Relaxed structures from a DFT study of SiH2I2 adsorbed on bare β-Ga2O3(010)

They can include metastable forms and reference structures, such as a clean host or a free molecule. Learned potentials proposed many of the starting structures, and made any amorphous part.

A slab (Ga48H2I2O72Si), relaxed in r2SCAN+rVV10 with the first 40 atoms held:
125
Lattice="11.595 0 0 -2.9132 11.8541 0 0 0 29" pbc="T T F"
O 1.456 0.069 5.014
O 7.253 0.069 5.014
O 1.499 3.641 5.036
O 7.296 3.641 5.036
O 4.134 3.983 5
O 9.931 3.983 5
O -1.263 7.878 5.001
O 4.535 7.878 5.001
O 1.372 8.219 5.035
O 7.17 8.219 5.035
O 1.415 11.791 5.014
O 7.213 11.791 5.014
Ga 1.415 1.8 5.404
Ga 7.213 1.8 5.404
Ga -0.049 4.481 5.366
Ga 5.748 4.481 5.366
Ga 2.92 7.38 5.366
Ga 8.718 7.38 5.366
Ga 1.456 10.06 5.404
Ga 7.253 10.06 5.404
Ga 4.34 0.983 6.488
Ga 10.137 0.983 6.488
Ga 3.006 4.064 6.47
Ga 8.803 4.064 6.47
Ga -0.135 7.796 6.471
Ga 5.663 7.796 6.471
Ga -1.469 10.877 6.488
Ga 4.329 10.877 6.488
O 0.099 5.854 6.574
O 5.896 5.854 6.574
O 2.772 6.006 6.574
O 8.57 6.006 6.574
O 0.068 2.008 6.723
O 5.866 2.008 6.723
O 2.818 2.07 6.684
O 8.616 2.07 6.684
O 0.053 9.79 6.684
O 5.85 9.79 6.684
O 2.803 9.852 6.723
O 8.6 9.852 6.723
O 1.485 0.01 8.078
O 4.282 0.004 8.086
O 1.56 3.906 8.116
O 7.361 3.893 8.125
O 4.191 4.081 8.053
O 9.968 4.098 8.083
O -1.285 7.756 8.116
O 4.487 7.784 8.06
O 7.115 7.964 8.125
O 4.378 11.847 8.086
O 7.189 11.843 8.082
Ga 1.321 1.925 8.233
Ga 7.14 1.91 8.235
Ga -0.004 4.935 8.201
Ga 5.812 4.925 8.194
Ga 2.864 6.944 8.193
Ga 8.676 6.927 8.21
O 1.307 7.966 8.152
Ga 1.53 9.938 8.239
Ga 7.35 9.935 8.247
Ga 3.009 4.05 9.535
Ga 5.671 7.819 9.549
Ga 10.112 1.029 9.573
Ga 4.317 1.064 9.563
O 2.759 2.098 9.64
O 8.565 2.06 9.622
Ga 8.773 4.029 9.592
Ga -1.446 10.824 9.564
Ga 4.344 10.809 9.577
O 0.106 1.94 9.697
O 5.942 1.892 9.712
O 2.834 5.946 9.717
O 5.846 5.924 9.716
O 8.655 5.944 9.744
Ga -0.118 7.816 9.653
O 0.098 9.783 9.658
O 5.909 9.773 9.661
O 8.56 9.923 9.73
O 2.714 9.973 9.725
O 0.046 5.899 9.763
O 1.531 0.012 11.104
O 10.048 0.03 11.148
O 1.494 3.858 11.131
O 4.253 3.944 11.067
O 7.312 3.857 11.141
O 10.009 3.896 11.134
O 4.415 7.933 11.083
O 4.226 0.144 11.168
O 1.346 7.977 11.204
O 7.2 7.985 11.16
O 4.433 11.747 11.176
Ga 7.098 1.826 11.304
Ga 1.293 1.897 11.272
Ga -0.055 4.859 11.285
Ga 5.805 4.939 11.318
Ga 2.889 6.916 11.325
O -1.278 7.806 11.28
Ga 7.368 9.966 11.318
Ga 1.533 10.079 11.298
Ga 8.716 6.877 11.374
Ga 10.164 1.352 12.415
Ga 4.358 1.458 12.428
Ga 2.929 4.12 12.391
Ga 5.769 7.72 12.401
Ga 4.305 10.395 12.406
Ga -1.549 10.621 12.419
Ga 8.679 4.031 12.517
O 8.559 2.102 12.576
Ga 0.079 7.926 12.622
O 0.034 9.853 12.563
O 0.188 1.863 12.762
O 5.966 1.966 12.781
O 2.813 2.298 12.771
O 2.742 5.841 12.779
O 8.633 5.809 12.816
O 5.72 5.989 12.791
O 5.848 9.559 12.765
O 2.671 9.979 12.763
O 8.477 10.017 12.813
O -0.117 5.824 12.9
Si -0.309 5.524 14.515
I 1.13 8.086 14.986
I 9.758 3.49 15.064
H 0.887 4.949 15.141
H -1.279 6.407 15.153

A slab (Ga48H2I2O72Si), relaxed in r2SCAN+rVV10 with the first 40 atoms held:
125
Lattice="11.595 0 0 -2.9132 11.8541 0 0 0 29" pbc="T T F"
O 1.456 0.069 5.014
O 7.253 0.069 5.014
O 1.499 3.641 5.036
O 7.296 3.641 5.036
O 4.134 3.983 5
O 9.931 3.983 5
O -1.263 7.878 5.001
O 4.535 7.878 5.001
O 1.372 8.219 5.035
O 7.17 8.219 5.035
O 1.415 11.791 5.014
O 7.213 11.791 5.014
Ga 1.415 1.8 5.404
Ga 7.213 1.8 5.404
Ga -0.049 4.481 5.366
Ga 5.748 4.481 5.366
Ga 2.92 7.38 5.366
Ga 8.718 7.38 5.366
Ga 1.456 10.06 5.404
Ga 7.253 10.06 5.404
Ga 4.34 0.983 6.488
Ga 10.137 0.983 6.488
Ga 3.006 4.064 6.47
Ga 8.803 4.064 6.47
Ga -0.135 7.796 6.471
Ga 5.663 7.796 6.471
Ga -1.469 10.877 6.488
Ga 4.329 10.877 6.488
O 0.099 5.854 6.574
O 5.896 5.854 6.574
O 2.772 6.006 6.574
O 8.57 6.006 6.574
O 0.068 2.008 6.723
O 5.866 2.008 6.723
O 2.818 2.07 6.684
O 8.616 2.07 6.684
O 0.053 9.79 6.684
O 5.85 9.79 6.684
O 2.803 9.852 6.723
O 8.6 9.852 6.723
O 9.999 4.08 8.037
O -1.317 7.791 8.038
O 10.092 0.012 8.108
O 1.579 3.874 8.137
O 7.368 3.873 8.111
O 4.2 4.06 8.055
O 4.481 7.778 8.054
O 1.326 8.001 8.139
O 7.104 7.972 8.104
O 4.38 11.837 8.107
O -1.423 11.852 8.094
O 4.286 0.057 8.162
Ga 1.339 1.901 8.18
Ga 7.106 1.888 8.248
Ga 0.021 4.918 8.193
Ga 5.822 4.914 8.188
Ga 2.862 6.938 8.2
Ga 8.657 6.944 8.182
Ga 7.339 9.957 8.244
Ga 1.565 10 8.257
Ga 8.819 4.026 9.524
Ga 5.678 7.824 9.532
Ga -0.136 7.853 9.509
Ga 10.063 0.997 9.648
O 0.058 1.931 9.621
Ga 3.048 4.025 9.551
O 5.932 9.78 9.646
Ga -1.428 10.823 9.604
Ga 4.4 10.835 9.646
O 5.932 1.875 9.741
O 2.74 2.059 9.697
O 8.558 2.074 9.651
O 2.829 5.914 9.711
O 5.824 5.905 9.709
O 8.648 5.929 9.681
O 0.112 5.957 9.686
O 0.122 9.796 9.656
O 8.562 9.963 9.712
Ga 4.326 1.006 9.775
O 2.766 10.014 9.751
Ga 1.232 1.899 11.037
O 10.103 4.003 11.011
O -1.323 7.9 11.037
O 4.44 7.896 11.049
O 4.209 3.919 11.117
O 7.315 3.884 11.102
O 7.23 7.961 11.082
O 1.532 0.026 11.161
O 1.474 3.802 11.21
O 1.485 8.055 11.217
O 4.592 11.836 11.205
O 4.184 0.013 11.342
O 10.165 0.051 11.258
Ga 7.115 1.916 11.306
Ga 5.773 4.916 11.313
Ga 0.009 5.02 11.3
Ga 2.935 6.877 11.317
Ga 8.741 6.888 11.288
Ga 7.484 9.924 11.338
Ga 1.647 9.982 11.326
Ga 8.771 4.152 12.341
Ga 5.8 7.688 12.337
Ga -0.016 7.792 12.384
Ga 2.927 4.132 12.462
O 8.717 2.351 12.649
Ga -1.361 10.663 12.577
Ga 10.019 1.108 12.749
O 5.98 1.861 12.728
O 5.948 9.498 12.656
O 0.13 9.631 12.73
Ga 4.62 10.716 12.686
O 0.18 1.824 12.831
O 2.876 5.869 12.806
O 8.718 5.869 12.776
O 5.807 5.972 12.777
O 0.043 6.053 12.779
O 8.655 9.931 12.766
O 2.841 10.437 12.843
Ga 5.018 0.409 13.012
O 2.635 2.516 13.309
H 1.719 0.158 13.847
Si 1.419 1.676 13.926
I 5.959 11.841 14.806
H 0.976 1.952 15.298
I 4.228 0.274 15.42
